Relaxed structures from a DFT study of the (210) twin boundary in C54 TiSi2

They can include metastable forms and reference structures, such as a clean host or a free molecule. Learned potentials proposed many of the starting structures, and made any amorphous part.

One form of the boundary (84 Si and 42 Ti atoms), relaxed in r2SCAN:
126
Lattice="8.5215 0 0 -4.2607 8.5679 0 0 0 24.7564" pbc="T T T"
Si 4.256 1.09 0.188
Si 2.169 4.782 0.379
Ti 4.291 8.367 0.597
Si 6.401 3.39 0.774
Si 0.016 7.103 0.94
Ti 2.137 2.117 1.161
Si 4.279 5.712 1.333
Si 6.406 0.862 1.472
Ti 0.015 4.411 1.719
Si -2.109 8.007 1.952
Si 4.297 3.121 2.081
Ti 2.144 6.736 2.297
Si 0.031 1.726 2.538
Si -2.138 5.429 2.646
Ti 4.294 0.484 2.867
Si 2.194 4.089 3.002
Si 4.3 7.69 3.281
Ti 6.415 2.803 3.464
Si -0.042 6.411 3.583
Si 2.174 1.504 3.853
Si 6.51 0.157 4.021
Ti 4.297 5.075 4.041
Si 0.085 3.777 4.278
Ti -2.171 7.332 4.625
Si 4.304 2.351 4.848
Si 2.013 6.147 4.842
Ti 0.143 1.021 5.246
Si -2.004 4.722 5.449
Si -0.044 8.449 5.366
Ti 2.268 3.736 5.612
Si 6.486 2.178 6.042
Si 2.166 8.152 6.421
Si 0.07 3.329 6.731
Si 4.338 4.938 6.723
Ti 0.06 5.939 6.699
Si -2.061 8.524 6.975
Si 4.318 7.367 7.329
Ti 4.64 1.145 7.525
Si 2.205 2.368 7.67
Ti 6.412 3.876 7.91
Si 2.114 4.948 8.039
Ti -0.122 1.386 8.328
Si -1.966 6.459 8.508
Ti 2.207 7.712 8.939
Si 4.323 3.07 9.015
Si 0.01 4.161 9.179
Si 2.122 0.498 9.413
Ti 4.282 5.589 9.394
Si 6.344 1.789 9.673
Si 0.032 6.894 9.831
Ti 2.106 3.162 10.12
Si 4.268 8.139 10.309
Si -2.192 4.418 10.469
Ti 4.241 0.867 10.705
Si 2.143 5.824 10.843
Si -0.04 2.117 11.005
Ti -2.114 7.087 11.191
Si 4.227 3.528 11.51
Si 2.13 8.382 11.605
Ti -0.021 4.818 11.781
Si 2.106 1.204 12.031
Si 4.254 6.106 12.18
Ti 6.375 2.492 12.368
Si 0.005 7.478 12.566
Si 2.092 3.786 12.758
Ti -0.03 0.201 12.976
Si -2.14 5.178 13.153
Si 4.245 1.465 13.318
Ti 2.124 6.451 13.539
Si -0.018 2.856 13.712
Si -2.145 7.706 13.85
Ti 4.246 4.157 14.097
Si 6.37 0.561 14.33
Si -0.036 5.447 14.459
Ti 2.117 1.831 14.675
Si 4.229 6.842 14.916
Si 6.399 3.139 15.024
Ti -0.033 8.084 15.246
Si 2.066 4.479 15.38
Si -0.039 0.878 15.659
Ti -2.154 5.765 15.842
Si 4.302 2.157 15.962
Si 2.086 7.064 16.231
Ti -0.037 3.493 16.419
Si -2.249 8.411 16.399
Si 4.176 4.791 16.657
Ti 6.431 1.236 17.003
Si 2.248 2.421 17.221
Si -0.043 6.217 17.226
Ti 4.117 7.547 17.624
Si 4.305 0.119 17.744
Si 6.265 3.846 17.827
Ti 1.993 4.832 17.99
Si -2.225 6.39 18.42
Si 2.095 0.416 18.799
Ti 4.201 2.629 19.077
Si -0.077 3.63 19.101
Si 4.191 5.239 19.109
Si 6.322 0.044 19.353
Si -0.057 1.201 19.707
Ti -0.38 7.422 19.903
Si 2.056 6.2 20.048
Ti -2.152 4.692 20.288
Si 2.147 3.62 20.417
Ti 4.383 7.182 20.707
Si 6.227 2.109 20.886
Ti 2.054 0.856 21.317
Si -0.062 5.498 21.393
Si 4.25 4.407 21.557
Ti -0.021 2.979 21.772
Si 2.139 8.07 21.791
Si -2.083 6.779 22.051
Si 4.228 1.674 22.21
Ti 2.155 5.406 22.498
Si -0.007 0.429 22.687
Si 6.452 4.149 22.847
Ti 0.02 7.701 23.084
Si 2.118 2.744 23.222
Si 4.3 6.451 23.383
Ti 6.374 1.481 23.569
Si 0.034 5.04 23.888
Si 2.131 0.186 23.983
Ti 4.282 3.75 24.16
Si 2.155 7.364 24.409
Si 0.006 2.462 24.558
Ti -2.115 6.076 24.746

One form of the boundary (92 Si and 46 Ti atoms), relaxed in r2SCAN:
138
Lattice="8.5215 0 0 -4.2607 8.5679 0 0 0 26.9966" pbc="T T T"
Si 6.525 1.028 0.125
Si 4.35 4.725 0.268
Ti -2.003 8.318 0.484
Si 0.087 3.369 0.673
Si 2.221 7.035 0.845
Ti 4.364 2.027 1.071
Si -2.034 5.639 1.241
Si 0.133 0.786 1.436
Ti 2.225 4.366 1.631
Si 0.111 7.941 1.845
Si 6.489 3.107 1.95
Ti 4.363 6.679 2.211
Si 2.253 1.691 2.443
Si 0.082 5.378 2.56
Ti 6.515 0.403 2.769
Si 4.354 3.993 2.971
Si -2.008 7.7 3.145
Ti 0.11 2.727 3.333
Si 2.192 6.303 3.514
Si 4.359 1.357 3.767
Ti -2.044 5.053 3.913
Si 0.151 0.094 4.144
Si 2.234 3.731 4.301
Si 6.434 2.407 4.46
Ti 0.081 7.289 4.533
Si 4.301 6.082 4.753
Ti 2.336 1.05 5.215
Si 0.08 4.599 5.265
Si 2.285 8.297 5.336
Ti 4.366 3.373 5.598
Si 0.209 2.137 5.911
Si -2.101 7.017 5.886
Ti 2.142 5.741 6.21
Si -2.074 4.484 6.521
Si 6.479 1.951 6.846
Si 2.261 3.101 7.014
Ti 4.215 8.157 6.995
Si 4.377 5.635 7.151
Si 0.07 6.532 7.339
Si 4.155 1.478 7.543
Ti -0.084 3.776 7.897
Si 2.248 0.147 7.967
Ti -2.18 6.232 8.406
Si 2.091 7.354 8.491
Ti 4.205 3.842 8.788
Si 0.466 1.495 8.88
Ti 6.292 1.482 9.326
Si 4.14 6.493 9.558
Si -0.255 5.466 9.663
Si 2.115 2.995 9.79
Ti -0.122 7.995 9.767
Si 6.306 4.114 10.066
Ti 2.039 5.528 10.539
Si 4.179 1.935 10.689
Si 8.153 0.543 10.787
Si -2.2 6.879 10.916
Ti -0.067 3.192 11.093
Si 1.884 8.073 11.336
Si 4.179 4.483 11.442
Ti 2.004 0.955 11.632
Si -0.061 5.922 12.024
Si 6.302 2.185 12.053
Ti 4.14 7.136 12.264
Si 2.049 3.601 12.456
Si -0.168 8.495 12.658
Ti -2.224 4.869 12.796
Si -0.095 1.308 13.114
Si 2.047 6.133 13.261
Ti 4.162 2.552 13.383
Si -2.264 7.54 13.623
Si -0.09 3.843 13.766
Ti 6.263 0.25 13.982
Si 4.173 5.198 14.171
Si 2.04 1.532 14.343
Ti -0.104 6.541 14.57
Si 6.295 2.929 14.739
Si 4.127 7.782 14.935
Ti 2.036 4.202 15.129
Si 4.15 0.627 15.343
Si -2.228 5.461 15.448
Ti -0.103 1.889 15.709
Si 2.007 6.876 15.941
Si 4.179 3.19 16.058
Ti -2.254 8.165 16.267
Si -0.093 4.575 16.469
Si 6.269 0.868 16.643
Ti 4.151 5.841 16.831
Si 2.069 2.265 17.012
Si -0.099 7.211 17.265
Ti 6.304 3.514 17.411
Si 4.11 8.474 17.643
Si 2.027 4.837 17.799
Ti 4.18 1.279 18.031
Si -2.173 6.161 17.958
Si -0.041 2.485 18.252
Ti 1.925 7.517 18.713
Si 1.976 0.271 18.834
Si 4.181 3.969 18.764
Ti -0.105 5.195 19.096
Si 6.362 1.551 19.384
Si 4.052 6.431 19.41
Ti 2.119 2.827 19.708
Si 6.334 4.084 20.019
Si -2.219 6.617 20.344
Ti 0.046 0.411 20.493
Si 2 5.467 20.512
Si -0.116 2.933 20.649
Si 4.191 2.035 20.837
Si 0.105 7.09 21.041
Ti 4.345 4.792 21.395
Si 2.013 8.42 21.465
Ti 6.44 2.336 21.905
Si 2.17 1.214 21.989
Ti 0.056 4.725 22.287
Si 3.794 7.073 22.378
Ti -2.031 7.086 22.824
Si 0.12 2.075 23.056
Si 4.516 3.102 23.162
Ti 4.383 0.573 23.265
Si 2.146 5.573 23.288
Si -2.045 4.453 23.564
Ti 2.222 3.04 24.037
Si 0.082 6.633 24.187
Si -3.892 8.025 24.285
Si 6.461 1.689 24.414
Ti 4.327 5.376 24.592
Si 2.377 0.495 24.834
Si 0.082 4.085 24.94
Ti 2.257 7.613 25.131
Si 4.321 2.646 25.522
Si -2.042 6.383 25.552
Ti 0.12 1.432 25.762
Si 2.211 4.967 25.955
Si 4.429 0.073 26.156
Ti 6.485 3.699 26.294
Si 4.356 7.259 26.612
Si 2.214 2.435 26.76
Ti 0.098 6.016 26.881

One form of the boundary (88 Si and 44 Ti atoms), relaxed in r2SCAN:
132
Lattice="8.5215 0 0 -4.2607 8.5679 0 0 0 25.7135" pbc="T T T"
Ti -0.088 5.148 0.124
Si 6.324 0.188 0.325
Si 4.18 3.861 0.462
Ti -2.201 7.443 0.701
Si -0.065 2.482 0.882
Si 2.043 6.181 1.057
Ti 4.197 1.201 1.267
Si -2.223 4.777 1.449
Si 4.18 8.502 1.63
Ti 2.064 3.519 1.83
Si -0.075 7.107 2.058
Si 6.355 2.172 2.214
Ti 4.171 5.812 2.4
Si 2.055 0.819 2.608
Si -0.08 4.542 2.735
Ti 2.057 8.086 3.04
Si 4.234 3.123 3.124
Si -2.189 6.802 3.365
Ti -0.055 1.891 3.602
Si 2.027 5.498 3.746
Si 4.214 0.612 3.968
Ti 6.365 4.113 4.117
Si 4.232 7.84 4.252
Si 2.111 2.872 4.384
Ti -0.042 6.589 4.778
Si 6.382 1.408 4.966
Si 4.137 5.061 4.965
Ti 2.084 0.156 5.297
Si 0.098 4.038 5.334
Ti 4.199 2.574 5.754
Si -2.183 5.752 5.929
Si 2.063 7.656 5.86
Si 6.601 3.243 6.594
Si 4.255 6.847 6.588
Ti 2.089 4.968 6.665
Si 4.213 0.044 6.818
Si 1.887 2.29 6.753
Ti -0.118 0.833 7.127
Si 0.179 3.509 7.941
Ti -2.009 7.164 7.863
Si 3.945 2.181 8.14
Ti 4.546 4.738 8.229
Si 2.179 8.402 8.321
Si 0.2 6.064 8.582
Si 1.988 0.934 8.769
Ti 6.483 2.456 8.99
Si 4.318 7.383 9.141
Si 2.322 3.924 9.307
Ti 4.307 0.123 9.56
Si -1.938 5.149 9.639
Si 0.005 1.425 9.999
Ti 2.212 6.414 10.074
Si 4.397 2.837 10.421
Si -2.054 7.628 10.534
Ti 0.12 4.052 10.619
Si 6.43 0.475 10.931
Si 4.353 5.36 11.005
Ti 2.191 1.796 11.255
Si 0.089 6.716 11.431
Si 6.518 3.06 11.645
Ti 4.327 8.026 11.834
Si 2.221 4.476 12.022
Si 4.315 0.746 12.23
Ti -2.056 5.719 12.383
Si 0.09 2.129 12.628
Si 2.196 7.015 12.782
Ti 4.349 3.42 12.98
Si -2.063 8.38 13.181
Si 0.081 4.707 13.319
Ti 6.461 1.125 13.558
Si 4.326 6.086 13.739
Si 2.218 2.387 13.913
Ti 0.064 7.367 14.124
Si 6.484 3.791 14.306
Si 0.081 0.066 14.487
Ti 2.197 5.049 14.687
Si 4.335 1.461 14.915
Si -2.094 6.396 15.071
Ti 0.09 2.756 15.257
Si 2.206 7.749 15.465
Si 4.34 4.026 15.592
Ti 2.204 0.482 15.897
Si 0.027 5.445 15.981
Si 6.45 1.766 16.222
Ti 4.316 6.677 16.459
Si 2.233 3.069 16.602
Si 0.046 7.956 16.825
Ti -2.104 4.455 16.974
Si 0.029 0.728 17.109
Si 2.149 5.696 17.241
Ti 4.303 1.979 17.635
Si 0.124 3.506 17.821
Si -2.122 7.16 17.822
Si 4.163 4.53 18.191
Ti 2.177 8.412 18.153
Ti 0.061 5.994 18.61
Si 2.198 0.912 18.716
Si 6.444 2.816 18.785
Si 0.005 1.721 19.445
Ti 2.172 3.6 19.522
Si -2.341 5.325 19.451
Si 2.373 6.278 19.61
Si 0.048 8.524 19.675
Ti 4.379 7.735 19.984
Ti 6.27 1.404 20.72
Si 4.082 5.059 20.798
Si 0.316 6.387 20.997
Ti -0.285 3.83 21.086
Si 2.082 0.166 21.178
Si 4.061 2.504 21.438
Si 2.273 7.634 21.626
Ti -2.223 6.112 21.846
Si -0.057 1.185 21.998
Si 1.938 4.644 22.164
Ti -0.047 8.445 22.417
Si 6.199 3.419 22.496
Ti 2.049 2.154 22.931
Si 4.256 7.143 22.856
Si -0.137 5.731 23.278
Si 6.314 0.94 23.39
Ti 4.141 4.516 23.476
Si -2.17 8.093 23.788
Si -0.092 3.208 23.862
Ti 2.069 6.772 24.112
Si 4.172 1.852 24.288
Si -2.258 5.508 24.502
Ti -0.066 0.542 24.69
Si 2.04 4.092 24.879
Si -0.055 7.822 25.087
Ti 6.317 2.849 25.24
Si 4.171 6.439 25.485
Si 2.064 1.553 25.639

The cleaved cell (84 Si and 42 Ti atoms, net moment 1 μB), relaxed in r2SCAN:
126
Lattice="8.5215 0 0 -4.2607 8.5679 0 0 0 37.7564" pbc="T T F"
Si 1.51 7.94 6.81
Ti 2.461 5.649 6.994
Si 0.426 3.985 7.306
Si 4.678 4.793 7.457
Si 6.683 1.264 7.681
Si -2.248 8.242 7.722
Ti -0.154 6.398 7.867
Si 2.599 3.193 7.99
Si 4.096 7.401 8.002
Ti 4.192 0.908 8.357
Ti 6.615 3.706 8.422
Ti 0.285 1.605 8.955
Si -2.216 6.303 9.229
Si 1.705 5.203 9.268
Ti 2.107 7.757 9.543
Si 4.517 3.022 9.672
Si -0.101 3.991 10.038
Si 2.181 0.39 10.106
Ti 4.141 5.47 10.125
Si 6.498 1.71 10.245
Si -0.073 6.888 10.505
Ti 2.169 3.095 10.74
Si 4.249 8.097 10.907
Si -2.208 4.467 11.178
Ti 4.296 0.878 11.352
Si 2.079 5.858 11.633
Si 0.032 2.073 11.738
Ti -2.159 7.071 11.921
Si 4.237 3.506 12.176
Si 2.133 8.375 12.277
Ti -0.056 4.795 12.52
Si 2.139 1.174 12.707
Si 4.232 6.066 12.86
Ti 6.393 2.465 13.038
Si -0.019 7.47 13.26
Si 2.092 3.755 13.43
Ti -0.02 0.175 13.639
Si -2.16 5.154 13.862
Si 4.27 1.442 14.011
Ti 2.109 6.439 14.234
Si -0.009 2.827 14.404
Si -2.154 7.682 14.554
Ti 4.237 4.127 14.777
Si 6.385 0.54 15.018
Si -0.047 5.426 15.157
Ti 2.128 1.807 15.355
Si 4.22 6.82 15.604
Si 6.403 3.116 15.702
Ti -0.029 8.063 15.925
Si 2.06 4.455 16.063
Si -0.027 0.854 16.343
Ti -2.162 5.743 16.538
Si 4.311 2.135 16.649
Si 2.081 7.04 16.926
Ti -0.035 3.465 17.112
Si -2.241 8.391 17.089
Si 4.17 4.77 17.338
Ti 6.444 1.219 17.689
Si 2.256 2.396 17.907
Si -0.048 6.198 17.922
Ti 4.119 7.521 18.301
Si 4.319 0.101 18.431
Si 6.262 3.824 18.512
Ti 1.992 4.806 18.676
Si -2.229 6.371 19.111
Si 2.099 0.396 19.482
Ti 4.205 2.594 19.774
Si -0.076 3.605 19.795
Si 4.188 5.207 19.794
Si 6.319 0.025 20.041
Si -0.055 1.173 20.384
Ti -0.383 7.407 20.593
Si 2.054 6.181 20.733
Ti -2.152 4.668 20.973
Si 2.147 3.597 21.104
Ti 4.38 7.157 21.388
Si 6.234 2.087 21.575
Ti 2.055 0.84 21.998
Si -0.062 5.479 22.086
Si 4.251 4.391 22.246
Ti -0.015 2.958 22.471
Si 2.143 8.05 22.485
Si -2.083 6.763 22.73
Si 4.236 1.642 22.888
Ti 2.154 5.384 23.192
Si -0.001 0.409 23.366
Si 6.451 4.131 23.527
Ti 0.02 7.668 23.768
Si 2.136 2.724 23.895
Si 4.293 6.445 24.061
Ti 6.387 1.466 24.255
Si 0.03 5.013 24.588
Si 2.135 0.164 24.667
Ti 4.291 3.743 24.851
Si 2.14 7.327 25.116
Si 0.032 2.427 25.237
Ti -2.119 6.064 25.422
Si 4.278 1.063 25.619
Si 2.158 4.756 25.828
Ti 4.275 8.331 26.029
Si 6.449 3.392 26.201
Si 0.005 7.087 26.392
Ti 2.167 2.097 26.604
Si 4.256 5.7 26.791
Si 6.424 0.832 26.968
Ti 0.044 4.374 27.243
Si -2.146 7.992 27.402
Si 4.375 3.077 27.512
Ti 2.115 6.714 27.781
Si 0.028 1.651 27.94
Si -2.141 5.496 28
Ti 4.277 0.461 28.247
Si 2.323 4.022 28.356
Si 4.203 7.728 28.816
Ti 6.531 2.869 28.878
Si 0.024 6.526 29.171
Si 2.175 1.445 29.305
Ti 4.361 5.057 29.48
Si 6.24 0.372 29.82
Si 0.321 3.565 29.956
Ti -2.124 7.475 30.019
Si 4.304 2.479 30.135
Si -1.682 5.014 30.324
Si 1.915 5.402 30.288
Ti 0.019 1.065 30.512
Si 4.058 0.27 30.946

The cleaved cell (84 Si and 42 Ti atoms), relaxed in r2SCAN:
126
Lattice="8.5215 0 0 -4.2607 8.5679 0 0 0 37.7564" pbc="T T F"
Si 0.365 3.882 6.833
Si 4.374 4.885 6.999
Si -2.147 8.159 7.129
Si 6.549 1.07 7.236
Si 2.517 2.93 7.258
Ti -0.036 6.326 7.388
Si 4.195 7.251 7.494
Ti 6.517 3.678 7.784
Ti 4.089 1.026 7.89
Si 2.126 5.181 8.233
Ti 0.242 1.583 8.344
Si -2.156 6.253 8.624
Ti 2.13 7.716 8.94
Si 4.482 3.092 9.092
Si -0.006 4.215 9.273
Si 2.171 0.365 9.517
Si 6.463 1.713 9.634
Ti 4.24 5.511 9.659
Si -0.034 6.81 9.927
Ti 2.161 3.093 10.06
Si 4.256 8.112 10.325
Si -2.161 4.372 10.53
Ti 4.287 0.855 10.761
Si 2.077 5.812 10.942
Si 0.026 2.087 11.071
Ti -2.16 7.033 11.316
Si 4.23 3.504 11.572
Si 2.132 8.343 11.667
Ti -0.042 4.773 11.877
Si 2.12 1.16 12.079
Si 4.213 6.056 12.27
Ti 6.389 2.441 12.42
Si -0.019 7.437 12.644
Si 2.086 3.751 12.8
Ti -0.024 0.172 13.025
Si -2.165 5.136 13.235
Si 4.259 1.418 13.393
Ti 2.098 6.417 13.622
Si -0.016 2.819 13.779
Si -2.16 7.665 13.935
Ti 4.233 4.105 14.17
Si 6.375 0.519 14.394
Si -0.057 5.406 14.537
Ti 2.118 1.792 14.735
Si 4.218 6.804 14.99
Si 6.395 3.1 15.088
Ti -0.035 8.048 15.313
Si 2.052 4.438 15.444
Si -0.038 0.835 15.724
Ti -2.169 5.722 15.921
Si 4.303 2.113 16.028
Si 2.076 7.022 16.307
Ti -0.041 3.445 16.487
Si -2.251 8.372 16.471
Si 4.163 4.762 16.724
Ti 6.431 1.197 17.068
Si 2.253 2.383 17.29
Si -0.052 6.177 17.304
Ti 4.112 7.504 17.69
Si 4.307 0.08 17.816
Si 6.258 3.805 17.897
Ti 1.988 4.789 18.06
Si -2.233 6.35 18.493
Si 2.09 0.379 18.864
Ti 4.203 2.57 19.163
Si -0.081 3.587 19.17
Si 4.185 5.184 19.182
Si 6.308 0.017 19.424
Si -0.061 1.16 19.775
Ti -0.388 7.389 19.975
Si 2.056 6.172 20.11
Ti -2.151 4.651 20.359
Si 2.148 3.584 20.485
Ti 4.392 7.14 20.765
Si 6.228 2.071 20.963
Ti 2.058 0.826 21.381
Si -0.06 5.462 21.465
Si 4.253 4.369 21.632
Ti -0.019 2.943 21.844
Si 2.149 8.028 21.867
Si -2.08 6.746 22.12
Si 4.233 1.628 22.283
Ti 2.162 5.375 22.568
Si 0.001 0.395 22.745
Si 6.457 4.11 22.916
Ti 0.025 7.662 23.161
Si 2.127 2.717 23.278
Si 4.306 6.418 23.449
Ti 6.38 1.434 23.642
Si 2.141 0.159 24.046
Si 0.043 5.005 23.961
Ti 4.29 3.716 24.239
Si 2.16 7.323 24.486
Si 0.006 2.422 24.611
Ti -2.101 6.057 24.803
Si 4.272 1.045 25.031
Si 2.179 4.75 25.216
Ti 4.294 8.331 25.409
Si 6.415 3.352 25.597
Si 0.03 7.059 25.793
Ti 2.157 2.089 25.947
Si 4.301 5.692 26.169
Si 6.393 0.771 26.36
Ti 0.029 4.366 26.566
Si -2.095 7.978 26.774
Si 4.304 3.101 26.934
Ti 2.164 6.699 27.138
Si -0.009 1.682 27.285
Si -2.104 5.425 27.474
Ti 4.311 0.448 27.831
Si 2.226 4.03 27.863
Ti 6.452 2.767 28.229
Si 4.269 7.691 28.195
Si -0.007 6.373 28.438
Si 2.064 1.598 28.459
Ti 4.305 5.073 28.828
Si 6.523 0.112 29.137
Si 0.085 3.672 29.237
Ti -2.072 7.374 29.358
Si 2.021 5.911 29.677
Ti 0.162 1.132 30.004
Si 4.677 2.775 30.039
Si -1.982 4.869 30.109
Ti 2.257 3.433 30.419
Si 2.968 0.958 30.498
Si 6.924 2.671 30.924
